Relaxed surfaces of ZnSnLiNaS4 (I-4)

Miller indices refer to the conventional cell with roughly a = 5.5 Å, c = 12.0 Å. A slab's termination, or an adsorbate's site, needn't be the most stable one. Unless it was free, the lattice is the bulk crystal's, which may come from another functional.

A (001) slab (6 Li, 6 Na, 24 S, 6 Sn and 6 Zn atoms), relaxed in r2SCAN+rVV10 with the first 28 atoms held:
48
Lattice="5.444 0 0 0 10.8879 0 0 0 33.1955" pbc="T T F"
S 4.145 1.474 11.869
S 1.299 3.97 11.869
S 4.145 6.918 11.869
S 1.299 9.414 11.869
Na 2.722 0 13.535
Li 0 2.722 13.535
Na 2.722 5.444 13.535
Li 0 8.166 13.535
S 1.248 1.423 15.201
S 4.196 4.021 15.201
S 1.248 6.867 15.201
S 4.196 9.465 15.201
Zn 0 0 16.598
Sn 2.722 2.722 16.598
Zn 0 5.444 16.598
Sn 2.722 8.166 16.598
S 4.021 1.248 17.995
S 1.423 4.196 17.995
S 4.021 6.692 17.995
S 1.423 9.64 17.995
Li 2.722 0 19.66
Na 0 2.722 19.66
Li 2.722 5.444 19.66
Na 0 8.166 19.66
S 1.474 1.299 21.326
S 3.97 4.145 21.326
S 1.474 6.743 21.326
S 3.97 9.589 21.326
Na 1.473 4.112 8.028
Li 2.468 10.506 8.17
S 4.126 4.02 9.014
S 1.408 6.723 9.015
S 4.189 9.367 9.048
S 1.39 1.394 9.06
Zn 2.693 8.075 10.429
Zn 2.791 2.745 10.492
Sn 5.415 5.475 10.471
Sn 5.412 10.874 10.477
Sn 5.389 0.024 22.695
Zn 2.76 2.782 22.734
Zn 2.763 8.14 22.727
Sn 0.033 5.372 22.754
S 4.035 6.761 24.143
S 1.469 9.655 24.14
S 4.159 1.463 24.179
S 1.459 4.085 24.181
Li 0.273 7.957 25.021
Na 1.42 1.499 25.159

A (101) slab (6 Li, 6 Na, 24 S, 6 Sn and 6 Zn atoms), relaxed in r2SCAN+rVV10 with the first 22 atoms held:
48
Lattice="7.2344 0 0 -3.1377 10.0878 0 0 0 29.7446" pbc="T T F"
S 0.139 1.479 11.812
S 2.188 6.523 11.812
Zn 5.186 0.832 12.385
Zn 0 5.876 12.385
S 3.938 2.686 13.118
S -1.248 7.73 13.118
Li 1.569 2.301 13.629
Li 3.617 7.345 13.629
S 0.178 4.268 14.093
S 2.226 9.312 14.093
Sn 5.186 3.77 14.872
Sn 0 8.814 14.872
S 2.021 0.77 15.492
S 4.069 5.814 15.492
Na 6.755 0.195 16.116
Na 1.569 5.239 16.116
S 5.325 2.311 16.786
S 0.139 7.355 16.786
Zn 3.138 1.664 17.36
Zn -2.048 6.708 17.36
S 1.889 3.518 18.093
S 3.938 8.562 18.093
S 0.682 7.327 7.826
S 6.077 2.182 8.118
Li -1.346 6.605 8.634
Li 3.767 1.696 8.775
Zn 6.305 0.248 9.145
S 2.281 3.457 9.059
S 4.158 8.337 9.116
Sn 1.885 7.654 9.743
Sn 0.15 3.116 9.937
S 1.13 10 10.432
S -1.089 5.103 10.521
Na 3.646 4.392 11.098
Na -1.463 9.434 11.052
Li -0.524 3.173 18.653
Li 1.414 8.165 18.651
S 3.396 0.198 19.147
S 5.219 5.29 19.193
Sn -2.023 9.932 19.828
Sn 3.035 4.343 20.009
Zn 3.918 7.207 20.189
S 1.785 6.423 20.408
S -0.185 1.671 20.468
Na 4.634 1.057 21.463
Na -0.75 5.678 21.617
S -1.985 8.319 21.621
S 3.76 3.529 22.042

A (112) slab (4 Li, 4 Na, 16 S, 4 Sn and 4 Zn atoms), relaxed in r2SCAN+rVV10 with the first 16 atoms held:
32
Lattice="7.2344 0 0 0 7.6989 0 0 0 25.5147" pbc="T T F"
S 2.188 0.124 10.73
S 2.226 3.726 10.669
S 6.117 5.81 10.738
S 5.986 1.889 10.948
Zn 0 0 11.586
Li 3.617 1.925 11.586
Sn 0 3.849 11.586
Na 3.617 5.774 11.586
S 0.178 7.575 13.929
S 4.069 1.961 13.998
S 0.139 3.973 13.99
S 3.938 5.738 14.207
Sn 5.186 0 14.845
Na 1.569 1.925 14.845
Zn 5.186 3.849 14.845
Li 1.569 5.774 14.845
S 1.462 1.907 7.273
S 4.138 6.752 7.28
S 4.147 4.655 7.443
S 0.753 5.659 7.501
Na 6.115 2.506 8.118
Zn 2.079 3.922 8.329
Sn 2.004 7.525 8.331
Li 5.932 5.859 8.48
S 5.314 3.787 17.139
S 5.219 0.096 17.266
S 1.921 5.733 17.31
Zn 2.92 0.021 17.499
S 1.774 1.931 17.608
Li 6.641 1.975 17.635
Na 6.687 5.756 18.193
Sn 3.221 3.877 18.542

A (113) slab (8 Li, 8 Na, 32 S, 8 Sn and 8 Zn atoms), relaxed in r2SCAN+rVV10 with the first 24 atoms held:
64
Lattice="7.6989 0 0 3.8495 16.8355 0 0 0 26.372" pbc="T T F"
Sn 3.849 8.914 11.259
Zn 7.699 8.914 11.259
S 9.588 15.08 11.612
S 5.81 14.91 11.791
Li 5.774 12.463 11.959
Na 9.624 12.463 11.959
S 3.726 1.488 12.244
S 7.822 1.537 12.191
Sn 3.849 16.011 12.66
Zn 7.699 16.011 12.66
S 5.738 5.342 13.012
S 1.961 5.172 13.192
Li 1.925 2.725 13.36
Na 5.774 2.725 13.36
S 3.726 8.585 13.644
S 7.822 8.635 13.592
Zn 3.849 6.273 14.06
Sn 7.699 6.273 14.06
S 5.738 12.439 14.413
S 9.66 12.27 14.592
Na 5.774 9.822 14.76
Li 9.624 9.822 14.76
S 3.726 15.683 15.045
S 7.822 15.732 14.992
S 5.831 11.269 7.34
S 9.843 10.323 7.512
Na 4.572 8.788 7.744
S 8.655 13.746 7.878
S 10.757 13.806 7.976
Sn 7.946 11.402 8.468
Zn 3.793 11.641 8.509
S 1.884 1.491 8.721
S 5.827 0.724 8.777
Na 5.287 15.525 9.004
Li 9.56 15.328 9.349
S 4.721 4.108 9.351
S 6.822 4.061 9.373
Sn 3.976 1.769 9.861
Zn 7.552 1.843 9.881
S 1.909 7.941 10.228
S 5.8 7.99 10.151
Na 1.652 5.277 10.45
Li 5.799 5.743 10.749
S 3.98 11.282 10.836
S 7.617 11.207 10.866
Sn 7.717 13.369 15.425
Zn 3.842 13.341 15.525
Li 5.791 0.101 15.857
S 1.976 2.602 15.862
S 5.754 2.438 16.115
Zn 7.687 3.552 16.236
Na 1.906 0.005 16.288
S 3.923 5.99 16.338
S 7.593 5.857 16.443
Li 5.721 7.268 17.075
S 9.626 9.703 17.226
Sn 3.818 3.675 17.324
S 5.733 9.621 17.527
Na 1.941 7.119 17.641
Zn 7.67 10.732 17.602
S 7.846 13.028 17.811
S 3.733 13.22 17.789
Li 5.779 13.384 18.604
Sn 3.692 10.839 18.689

A (112) slab (8 Li, 8 Na, 32 S, 8 Sn and 8 Zn atoms), relaxed in r2SCAN+rVV10 with the first 24 atoms held:
64
Lattice="7.6989 0 0 0 14.4687 0 0 0 27.9182" pbc="T T F"
Zn 0 0 11.586
Sn 3.849 0 11.586
Li 1.925 3.617 11.586
Na 5.774 3.617 11.586
Zn 0 7.234 11.586
Sn 3.849 7.234 11.586
Li 1.925 10.852 11.586
Na 5.774 10.852 11.586
S 7.575 7.057 13.929
S 7.575 14.291 13.929
S 1.961 3.165 13.998
S 3.973 7.095 13.99
S 1.961 10.4 13.998
S 3.973 14.329 13.99
S 5.738 3.297 14.207
S 5.738 10.531 14.207
Sn 0 2.048 14.845
Zn 3.849 2.048 14.845
Na 1.925 5.666 14.845
Li 5.774 5.666 14.845
Sn 0 9.283 14.845
Zn 3.849 9.283 14.845
Na 1.925 12.9 14.845
Li 5.774 12.9 14.845
S 2.014 4.796 7.399
S 1.831 13.431 7.411
S 5.749 13.364 7.465
S 5.906 5.948 7.595
S 7.589 9.899 7.654
Na 2.072 1.812 7.977
Na 1.227 7.479 8.155
Li 5.933 8.318 8.341
Li 6.312 0.951 8.45
Sn 7.687 12.129 8.382
Zn 3.933 5.277 8.483
Zn 3.756 12.899 8.461
Sn 7.476 4.193 8.555
S 5.81 1.116 10.721
S 5.801 8.33 10.716
S 1.92 8.426 10.747
S 3.736 12.247 10.659
S 1.918 1.243 10.783
S 3.739 4.984 10.762
S 0.122 12.295 10.812
S 0.153 5.035 10.867
S 3.788 1.785 17.081
S 0.125 9.158 17.218
S 3.897 9.174 17.18
S 7.693 1.964 17.277
S 5.841 5.436 17.338
S 5.713 12.776 17.26
Zn 0.062 4.234 17.608
S 2.049 5.352 17.714
Li 2.03 7.827 17.736
S 1.733 12.608 17.734
Li 1.902 0.595 17.83
Zn 7.373 11.343 18.094
Sn 3.844 11.437 18.067
Sn 4.063 3.924 18.221
Na 5.848 7.97 18.72
Na 5.581 0.834 18.926
S 6.473 10.449 20.07
S 4.674 3.196 20.308
S 4.58 11.262 20.378

A (127) slab (8 Li, 8 Na, 32 S, 8 Sn and 8 Zn atoms), relaxed in r2SCAN+rVV10 with the first 25 atoms held:
64
Lattice="10.5645 0 0 1.4027 12.092 0 0 0 26.6091" pbc="T T F"
S 8.511 0.856 11.172
Na 1.82 12.044 11.383
Zn 5.7 4.241 11.739
S 3.469 4.983 11.673
S 8.717 9.401 11.732
Li 10.982 8.53 12.094
Sn 4.297 0.727 12.449
S 2.103 1.724 12.378
S 7.108 5.92 12.593
Na 9.58 5.016 12.804
S 2.066 10.047 13.094
S 5.912 2.373 13.153
Zn 4.297 9.305 13.16
Li 8.177 1.502 13.515
S 11.265 6.788 13.799
Sn 2.895 5.792 13.87
S 5.705 10.985 14.014
Na 8.177 10.081 14.225
S 9.825 3.02 14.515
Zn 1.492 2.278 14.581
S 4.509 7.438 14.574
Li 6.774 6.567 14.936
S 9.863 11.853 15.22
Sn 1.492 10.856 15.291
S 2.9 3.958 15.435
S 9.237 2.236 7.451
Zn 0.571 3.163 8.012
S 9.035 10.691 8.152
Na 4.524 1.971 8.347
S 2.596 3.77 8.278
S 7.6 7.111 8.812
Sn 11.088 9.895 8.825
S 2.447 11.166 8.811
Na 3.457 6.303 9.284
S 6.211 3.723 9.537
Zn 9.585 6.375 9.459
Sn 8.35 2.721 9.613
S 0.915 7.685 9.671
Li 4.552 10.392 9.658
S 6.212 12.031 10.21
S 10.121 4.313 10.293
Zn 8.431 11.298 10.348
Li 1.99 3.482 10.608
Sn 7.032 7.761 11.024
S 4.744 8.502 10.978
Na 5.326 2.77 15.739
Zn 10.655 7.408 15.93
S 1.577 0.474 16.156
S 8.358 8.359 16.303
Li 5.049 11.434 16.399
S 6.834 4.802 16.493
Sn 9.007 3.975 16.634
S 1.584 9.024 16.894
S 5.718 0.485 17.062
Na 4.103 7.656 17.215
Li 1.454 3.931 17.272
Zn 8.002 0.59 17.426
S 10.547 5.695 17.501
Sn 7.487 10.246 17.711
Li 10.079 8.753 18.126
S 9.317 2.241 18.291
S 5.267 9.774 18.268
Na 1.611 11.845 18.529
S 9.424 10.808 19.052

A (114) slab (5 Li, 5 Na, 20 S, 5 Sn and 5 Zn atoms), relaxed in r2SCAN+rVV10 with the first 12 atoms held:
40
Lattice="7.6989 0 0 3.8495 9.8382 0 0 0 26.8031" pbc="T T F"
Li 1.925 1.202 12.203
Na 5.774 1.202 12.203
S 5.738 3.841 12.232
S 1.961 3.648 12.385
S 3.726 6.962 13.319
S 7.822 7.019 13.274
Zn 3.849 4.614 13.402
Sn 7.699 4.614 13.402
S 1.889 0.829 14.628
Na 5.774 8.027 14.6
Li 9.624 8.027 14.6
S 5.81 0.636 14.782
S 1.9 0.867 7.532
S 9.751 9.615 7.502
Na 4.537 8.1 7.573
S 4.715 3.113 8.463
S 6.816 3.154 8.451
Sn 4.028 0.696 8.641
Zn 7.525 0.932 8.72
Na 1.817 4.029 9.618
S 9.605 6.767 9.801
S 5.767 6.894 9.783
Li 5.804 4.582 10.055
S 0.104 0.182 10.927
S 3.758 0.088 10.96
Sn 3.793 7.611 11.012
Zn 7.74 7.585 10.969
S 7.557 3.924 15.694
S 3.849 4.039 15.692
Sn 3.865 1.629 15.758
Zn 7.696 1.55 15.855
Li 5.746 5.14 16.617
S 9.659 7.523 17.019
Na 9.502 4.902 17.204
S 5.753 7.431 17.308
Zn 7.704 8.511 17.518
S 4.02 0.914 18.059
S 7.601 1.111 18.081
Sn 3.71 8.464 18.634
Li 1.954 1.124 18.9
